Relaxed structures: P63/m Ti3Se4(10-10) on P-4m2 AlGaAs2(100) [zincblende (110)]

2 cells of Ti3Se4(10-10) on 3 of AlGaAs2(100), with [0001] along [011]; the film is strained by −0.6% and −2.8% in the plane and +1.1% along its normal. The learned potential PET-MAD placed the film on the substrate, for up to three pairs of terminations. DFT then relaxed up to 6 Å on each side of the interface, with the rest of the substrate held and the rest of the film rigid, and the same atoms of each slab alone.

The interface (18 Al, 36 As, 18 Ga, 32 Se and 24 Ti atoms), relaxed in r2SCAN+rVV10:
128
Lattice="3.9959 5.6719 0 -7.9918 5.6719 0 0 0 53.76" pbc="T T F"
As -2.001 4.082 6.967
As 1.995 4.082 6.967
As -2.001 9.754 6.967
Ga -3.999 5.254 7.659
Ga -0.003 5.254 7.659
Ga -3.999 10.925 7.659
Al -1.998 2.846 9.098
Al 1.998 2.847 9.098
Al -1.998 8.518 9.098
As -0.002 1.431 9.216
As -3.998 7.103 9.216
As -0.002 7.103 9.216
As -1.995 4.216 11.171
As 2.001 4.216 11.171
Ga -3.992 5.654 11.214
Ga 0.003 5.654 11.214
As -1.995 9.888 11.171
Ga -3.992 11.325 11.214
As 0 1.421 13.193
Al -1.998 2.836 13.193
Al 1.998 2.836 13.193
As -3.996 7.093 13.193
As 0 7.093 13.193
Al -1.998 8.508 13.193
Ga 0 0 15.19
As -1.998 4.251 15.19
As 1.998 4.251 15.19
Ga -3.996 5.672 15.19
Ga 0 5.672 15.19
As -1.998 9.923 15.19
As 0 1.421 17.188
Al -1.998 2.836 17.188
Al 1.998 2.836 17.188
As -3.996 7.093 17.188
As 0 7.093 17.188
Al -1.998 8.508 17.188
Ga 0 0 19.186
As -1.998 4.251 19.186
As 1.998 4.251 19.186
Ga -3.996 5.672 19.186
Ga 0 5.672 19.186
As -1.998 9.923 19.186
As 0 1.421 21.184
Al -1.998 2.836 21.184
Al 1.998 2.836 21.184
As -3.996 7.093 21.184
As 0 7.093 21.184
Al -1.998 8.508 21.184
Ga 0 0 23.182
As -1.998 4.251 23.182
As 1.998 4.251 23.182
Ga -3.996 5.672 23.182
Ga 0 5.672 23.182
As -1.998 9.923 23.182
As -0.005 1.401 25.204
Al -2 2.84 25.19
Al 1.989 2.83 25.162
As -3.998 7.076 25.188
As -0.01 7.095 25.161
Al -2.002 8.5 25.172
As 1.96 4.343 27.11
Ga -4.02 5.581 27.137
As -1.964 4.231 27.236
Ga -7.934 5.651 27.228
Ga -0.038 5.785 27.23
As -2.004 9.833 27.211
Al -6.166 8.191 28.641
Al -2.061 2.41 28.881
As -4.223 6.912 29.221
As 0.003 1.199 29.405
As -0.055 6.901 29.368
Al -1.87 8.614 29.409
Ti -5.963 5.5 31.071
Ti -3.828 8.28 31.279
Se -3.985 4.127 31.659
Se -1.948 6.929 31.953
Se -5.811 7.504 32.616
Se -3.78 10.376 32.611
Ti -3.849 6.028 33.355
Ti -1.713 9.015 33.364
Se -2.036 4.836 34.828
Se -0.01 7.696 34.829
Se -5.407 5.122 35.131
Se -3.402 7.953 35.082
Se -0.43 1.581 35.289
Se 1.569 4.417 35.286
Ti -5.933 7.614 35.324
Ti -3.931 10.455 35.322
Ti -2.342 2.95 36.487
Ti -0.352 5.792 36.466
Ti -3.483 5.894 36.646
Ti -1.491 8.715 36.644
Ti 0.118 1.194 37.764
Ti 2.116 4.03 37.764
Se -5.396 7.24 37.809
Se -3.398 10.076 37.809
Se -0.431 3.727 37.992
Se 1.567 6.562 37.992
Se -3.833 4.005 38.292
Se -1.835 6.841 38.292
Ti -2.042 2.74 39.754
Ti -0.044 5.576 39.754
Se -0.015 1.304 40.41
Se 1.983 4.14 40.41
Se -1.846 4.726 41.306
Se 0.152 7.562 41.306
Ti 0.184 3.294 41.965
Ti 2.182 6.13 41.965
Se -6.071 7.727 43.556
Se -4.073 10.563 43.556
Se -1.494 2.355 43.7
Se -4.569 4.527 43.689
Se 0.504 5.191 43.7
Se -2.571 7.364 43.689
Ti -2.052 4.875 43.892
Ti -0.054 7.711 43.892
Ti -6.368 5.81 45.202
Ti -4.37 8.646 45.202
Ti 0.382 3.152 45.282
Ti 2.38 5.988 45.282
Ti -4.022 4.154 46.056
Ti -2.024 6.989 46.056
Se -1.555 4.531 46.419
Se 0.443 7.367 46.419
Se -4.438 6.571 46.819
Se -2.44 9.407 46.819
Se 0.069 1.249 46.861
Se 2.067 4.085 46.861

The strained slab of P63/m Ti3Se4(10-10) alone (32 Se and 24 Ti atoms), relaxed in r2SCAN+rVV10:
56
Lattice="3.9959 5.6719 0 -7.9918 5.6719 0 0 0 28.8" pbc="T T F"
Ti -5.907 5.202 6.641
Ti -3.677 8.37 6.641
Se -3.863 4.03 6.914
Se -1.892 6.833 6.915
Se -5.776 7.479 7.79
Se -3.901 10.402 7.992
Ti -3.742 6.038 8.548
Ti -1.799 8.918 8.525
Se -1.998 4.803 10.068
Se -0.002 7.641 10.087
Se -5.377 5.079 10.323
Se -3.385 7.905 10.322
Se -0.407 1.552 10.553
Se 1.578 4.37 10.553
Ti -5.899 7.566 10.557
Ti -3.92 10.415 10.586
Ti -2.329 2.92 11.725
Ti -0.337 5.748 11.725
Ti -3.476 5.85 11.885
Ti -1.491 8.696 11.882
Ti 0.132 1.157 13.014
Ti 2.13 3.993 13.014
Se -5.382 7.203 13.06
Se -3.384 10.039 13.06
Se -0.417 3.689 13.242
Se 1.581 6.525 13.242
Se -3.819 3.967 13.542
Se -1.821 6.803 13.542
Ti -2.028 2.702 15.004
Ti -0.03 5.538 15.004
Se -0.001 1.266 15.661
Se 1.997 4.102 15.661
Se -1.832 4.688 16.556
Se 0.166 7.524 16.556
Ti 0.198 3.257 17.215
Ti 2.196 6.093 17.215
Se -6.057 7.689 18.806
Se -4.059 10.525 18.806
Se -4.555 4.49 18.939
Se -2.557 7.326 18.939
Se -1.48 2.318 18.951
Se 0.518 5.154 18.951
Ti -2.038 4.837 19.142
Ti -0.041 7.673 19.142
Ti 0.396 3.115 20.532
Ti -6.354 5.772 20.452
Ti 2.394 5.951 20.532
Ti -4.356 8.608 20.452
Ti -4.008 4.116 21.306
Ti -2.01 6.952 21.306
Se -1.541 4.493 21.669
Se 0.457 7.329 21.669
Se 0.083 1.211 22.111
Se 2.081 4.047 22.111
Se -4.424 6.533 22.07
Se -2.426 9.369 22.07

The interface (18 Al, 36 As, 18 Ga, 32 Se and 24 Ti atoms), relaxed in r2SCAN+rVV10:
128
Lattice="3.9959 5.6719 0 -7.9918 5.6719 0 0 0 53.76" pbc="T T F"
As -0.009 1.241 6.939
As -4.005 6.913 6.939
As -0.009 6.913 6.939
Al -2.007 2.427 7.596
Al -6.002 8.099 7.596
Al -2.006 8.099 7.596
Ga 0 0.022 9.086
Ga -3.996 5.694 9.086
Ga 0 5.694 9.086
As -5.995 4.26 9.178
As -1.999 4.26 9.178
As 1.997 4.26 9.178
As -0.003 1.405 11.153
Al -2 2.828 11.178
As -3.999 7.076 11.153
As -0.003 7.076 11.153
Al -5.996 8.499 11.178
Al -2 8.499 11.178
Ga 0 0 13.163
As -1.998 4.251 13.163
As 1.998 4.251 13.163
Ga -3.996 5.672 13.163
Ga 0 5.672 13.163
As -1.998 9.923 13.163
As 0 1.421 15.161
Al -1.998 2.836 15.161
Al 1.998 2.836 15.161
As -3.996 7.093 15.161
As 0 7.093 15.161
Al -1.998 8.508 15.161
Ga 0 0 17.159
As -1.998 4.251 17.159
As 1.998 4.251 17.159
Ga -3.996 5.672 17.159
Ga 0 5.672 17.159
As -1.998 9.923 17.159
As 0 1.421 19.157
Al -1.998 2.836 19.157
Al 1.998 2.836 19.157
As -3.996 7.093 19.157
As 0 7.093 19.157
Al -1.998 8.508 19.157
Ga 0 0 21.155
As -1.998 4.251 21.155
As 1.998 4.251 21.155
Ga -3.996 5.672 21.155
Ga 0 5.672 21.155
As -1.998 9.923 21.155
As 0 1.421 23.153
Al -1.998 2.836 23.153
Al 1.998 2.836 23.153
As -3.996 7.093 23.153
As 0 7.093 23.153
Al -1.998 8.508 23.153
As 1.99 4.244 25.148
Ga -4.005 5.658 25.125
Ga 0 5.655 25.128
Ga -0.007 0.005 25.153
As -1.997 4.235 25.165
As -2.01 9.906 25.177
Al -2.023 2.761 27.135
As -0.005 7.019 27.133
As -4.026 7.185 27.078
As 0.03 1.409 27.193
Al 1.958 2.941 27.229
Al -1.939 8.491 27.202
Ga -4.159 5.352 28.589
Ga -4.066 10.893 28.783
As -2.249 4.029 29.226
As 1.925 4.116 29.352
Ga 0.124 5.877 29.354
As -1.985 9.722 29.361
Ti 0.101 8.311 31.096
Ti -1.749 5.381 31.274
Se 2.055 6.935 31.71
Se 0.113 4.025 31.971
Se -3.742 4.637 32.625
Se -1.722 7.489 32.605
Ti -1.787 3.165 33.384
Ti 0.328 6.118 33.377
Se 0.013 1.96 34.856
Se 2.036 4.815 34.852
Se -1.357 5.08 35.11
Se 0.635 7.916 35.146
Ti -3.886 4.739 35.345
Se -4.376 7.214 35.305
Ti -1.885 7.58 35.343
Se -2.379 10.049 35.307
Ti 1.697 2.915 36.489
Ti 3.7 5.743 36.507
Ti -1.439 3.017 36.669
Ti 0.556 5.839 36.665
Se -3.349 4.364 37.83
Ti -3.829 6.825 37.784
Se -1.351 7.199 37.83
Ti -1.831 9.661 37.784
Se -6.376 6.521 38.013
Se -4.378 9.357 38.013
Se 0.212 3.963 38.312
Se 2.21 6.8 38.312
Ti -5.989 8.371 39.775
Ti -3.991 11.207 39.775
Se -3.962 6.934 40.431
Se -1.964 9.77 40.431
Se 0.201 1.849 41.326
Se 2.199 4.685 41.326
Ti -5.761 6.089 41.986
Ti -3.763 8.925 41.986
Se -4.024 4.85 43.577
Se -2.026 7.686 43.577
Se -0.524 4.487 43.709
Se 1.474 7.323 43.709
Se -5.441 7.986 43.721
Se -3.443 10.822 43.721
Ti -0.005 1.998 43.912
Ti 1.993 4.834 43.912
Ti -2.323 5.769 45.223
Ti -0.325 8.605 45.223
Ti -5.563 5.947 45.302
Ti -3.565 8.783 45.302
Ti 0.022 4.112 46.076
Ti 2.02 6.948 46.076
Se 0.492 1.654 46.439
Se 2.49 4.49 46.439
Se -2.391 3.694 46.84
Se -0.393 6.53 46.84
Se -3.878 6.88 46.882
Se -1.88 9.716 46.882

The interface (18 Al, 36 As, 18 Ga, 32 Se and 24 Ti atoms), relaxed in r2SCAN+rVV10:
128
Lattice="3.9959 5.6719 0 -7.9918 5.6719 0 0 0 53.76" pbc="T T F"
As -2.001 4.082 6.837
As 1.995 4.082 6.837
As -2.001 9.754 6.837
Ga -3.999 5.254 7.529
Ga -0.003 5.254 7.529
Ga -3.999 10.925 7.529
Al -1.998 2.846 8.968
Al 1.998 2.847 8.968
Al -1.998 8.518 8.968
As -0.002 1.431 9.086
As -3.998 7.103 9.086
As -0.002 7.103 9.086
As -1.995 4.216 11.041
As 2.001 4.216 11.041
As -1.995 9.888 11.041
Ga -3.992 5.654 11.084
Ga 0.003 5.654 11.084
Ga -3.992 11.325 11.084
As 0 1.421 13.062
Al -1.998 2.836 13.062
Al 1.998 2.836 13.062
As -3.996 7.093 13.062
As 0 7.093 13.062
Al -1.998 8.508 13.062
Ga 0 0 15.06
As -1.998 4.251 15.06
As 1.998 4.251 15.06
Ga -3.996 5.672 15.06
Ga 0 5.672 15.06
As -1.998 9.923 15.06
As 0 1.421 17.058
Al -1.998 2.836 17.058
Al 1.998 2.836 17.058
As -3.996 7.093 17.058
As 0 7.093 17.058
Al -1.998 8.508 17.058
Ga 0 0 19.056
As -1.998 4.251 19.056
As 1.998 4.251 19.056
Ga -3.996 5.672 19.056
Ga 0 5.672 19.056
As -1.998 9.923 19.056
As 0 1.421 21.054
Al -1.998 2.836 21.054
Al 1.998 2.836 21.054
As -3.996 7.093 21.054
As 0 7.093 21.054
Al -1.998 8.508 21.054
Ga 0 0 23.052
As -1.998 4.251 23.052
As 1.998 4.251 23.052
Ga -3.996 5.672 23.052
Ga 0 5.672 23.052
As -1.998 9.923 23.052
As 0.007 1.413 25.028
Al -1.991 2.839 25.039
As -4.018 7.105 25.013
Al 1.985 2.857 25.071
As 0.004 7.088 25.082
Al -2.001 8.503 25.075
As -2.014 4.357 26.989
Ga -4.076 5.692 26.993
Ga -3.962 11.304 26.993
As 2 4.276 27.094
Ga 0.03 5.725 27.146
As -1.994 9.852 27.135
Al -2.014 2.552 28.549
As 0.027 1.379 28.955
As -4.031 6.955 29.021
Al -5.972 8.414 29
Al -2.048 8.308 29.096
As 0.068 6.988 29.295
Se 1.561 3.738 31.419
Se -2.852 9.066 31.486
Se -0.46 0.917 31.742
Se -4.995 6.264 31.712
Ti 1.038 6.245 32.044
Se -3.365 3.044 32.095
Se -1.438 5.792 32.092
Ti -0.883 3.334 32.285
Ti -5.322 4.356 33.248
Ti -3.299 7.224 33.239
Ti -4.472 10.189 33.166
Ti -6.574 7.337 33.29
Ti -0.897 5.481 34.549
Se 1.589 5.835 34.493
Ti -2.891 2.663 34.561
Se -0.367 2.997 34.674
Se -3.439 5.173 34.791
Se -1.429 7.992 34.798
Se -6.889 5.442 34.94
Se -4.864 8.335 34.898
Ti -5.104 4.219 36.518
Ti -3.106 7.055 36.518
Se -3.077 2.783 37.174
Se -1.079 5.619 37.174
Se -4.908 6.205 38.07
Se -2.91 9.041 38.07
Ti -2.878 4.773 38.729
Ti -0.88 7.609 38.729
Se -1.087 3.506 40.196
Se 0.911 6.342 40.196
Se -4.486 3.786 40.491
Se -2.489 6.622 40.491
Se -7.517 5.941 40.676
Ti -5.036 6.319 40.72
Se -5.519 8.776 40.676
Ti -3.038 9.155 40.72
Ti -1.443 1.643 41.844
Ti 0.555 4.479 41.844
Ti -2.54 4.54 42.039
Ti -0.542 7.376 42.039
Ti -6.928 5.537 43.125
Ti -4.93 8.373 43.125
Se -4.452 5.908 43.189
Se -2.455 8.744 43.189
Se 0.509 2.382 43.375
Se 2.507 5.218 43.375
Se -2.893 2.666 43.68
Se -0.895 5.502 43.68
Ti -1.116 1.404 45.171
Ti 0.882 4.24 45.171
Se -7.01 5.59 45.809
Se -5.012 8.426 45.809
Se -0.995 3.442 46.755
Se 1.003 6.278 46.755
Ti 0.931 2.078 46.989
Ti 2.929 4.913 46.989

The strained slab of P63/m Ti3Se4(10-10) alone (32 Se and 24 Ti atoms), relaxed in r2SCAN+rVV10:
56
Lattice="3.9959 5.6719 0 -7.9918 5.6719 0 0 0 28.8" pbc="T T F"
Se -0.476 0.93 6.693
Se 1.523 3.766 6.693
Se -5.01 6.271 6.707
Se -3.013 9.107 6.707
Se -3.378 2.983 7.136
Se -1.38 5.819 7.136
Ti -0.879 3.341 7.386
Ti 1.119 6.177 7.386
Ti -5.293 4.345 8.287
Ti -3.296 7.181 8.287
Ti -6.578 7.386 8.345
Ti -4.58 10.222 8.345
Ti -2.933 2.674 9.654
Ti -0.934 5.51 9.654
Se -0.391 3.001 9.767
Se 1.607 5.837 9.767
Se -3.457 5.17 9.879
Se -1.459 8.006 9.879
Se -6.86 5.46 9.983
Se -4.862 8.296 9.983
Ti -5.121 4.222 11.611
Ti -3.123 7.058 11.611
Se -3.094 2.786 12.267
Se -1.096 5.622 12.267
Se -4.925 6.208 13.163
Se -2.927 9.044 13.163
Ti -2.894 4.777 13.822
Ti -0.897 7.613 13.822
Se -1.104 3.51 15.289
Se 0.894 6.346 15.289
Se -4.503 3.789 15.584
Se -2.505 6.625 15.584
Se -7.533 5.944 15.769
Ti -5.053 6.322 15.813
Se -5.535 8.78 15.769
Ti -3.055 9.158 15.813
Ti -1.46 1.646 16.937
Ti 0.538 4.482 16.937
Ti -2.557 4.543 17.132
Ti -0.559 7.379 17.132
Ti -6.945 5.54 18.218
Ti -4.947 8.376 18.218
Se -4.469 5.911 18.282
Se -2.471 8.747 18.282
Se 0.492 2.385 18.468
Se 2.49 5.221 18.468
Se -2.91 2.669 18.773
Se -0.912 5.505 18.773
Ti -1.133 1.408 20.264
Ti 0.865 4.244 20.264
Se -7.027 5.594 20.902
Se -5.029 8.43 20.902
Se -1.012 3.446 21.848
Se 0.986 6.282 21.848
Ti 0.914 2.081 22.082
Ti 2.912 4.917 22.082
